Relaxed crystal structures

Fe3AsO6 (P1), relaxed in r2SCAN:
{"group": "P1", "cell": {"a": 5.056, "b": 5.066, "c": 5.307, "alpha": 62.07, "beta": 63.71, "gamma": 60.57}, "sites": [["Fe", "1a", 0, 0, 0], ["Fe", "1a", 0.2064, 0.205, 0.4092], ["Fe", "1a", 0.4763, 0.4698, 0.5398], ["As", "1a", 0.6881, 0.6905, 0.9276], ["O", "1a", 0.0421, 0.4472, 0.7196], ["O", "1a", 0.3224, 0.8856, 0.1936], ["O", "1a", 0.4312, 0.7831, 0.7185], ["O", "1a", 0.6027, 0.3107, 0.1872], ["O", "1a", 0.7789, 0.0567, 0.7188], ["O", "1a", 0.8971, 0.5935, 0.1935]]}

CuFe5O8 (R-3m), relaxed in r2SCAN:
{"group": "R-3m", "cell": {"a": 5.9, "c": 14.497}, "sites": [["Cu", "3a", 0, 0, 0], ["Fe", "9d", 0.5, 0, 0.5], ["Fe", "6c", 0, 0, 0.3775], ["O", "6c", 0, 0, 0.2463], ["O", "18h", 0.1612, 0.8388, 0.0891]]}

Cu3Fe5O9 (P31m), relaxed in r2SCAN:
{"group": "P31m", "cell": {"a": 5.183, "c": 8.102}, "sites": [["Cu", "3c", 0.3114, 0, 0], ["Fe", "1a", 0, 0, 0.401], ["Fe", "2b", "1/3", "2/3", 0.3251], ["Fe", "2b", "1/3", "2/3", 0.6773], ["O", "3c", 0.316, 0, 0.226], ["O", "3c", 0.6428, 0, 0.4871], ["O", "3c", 0.3522, 0, 0.7785]]}
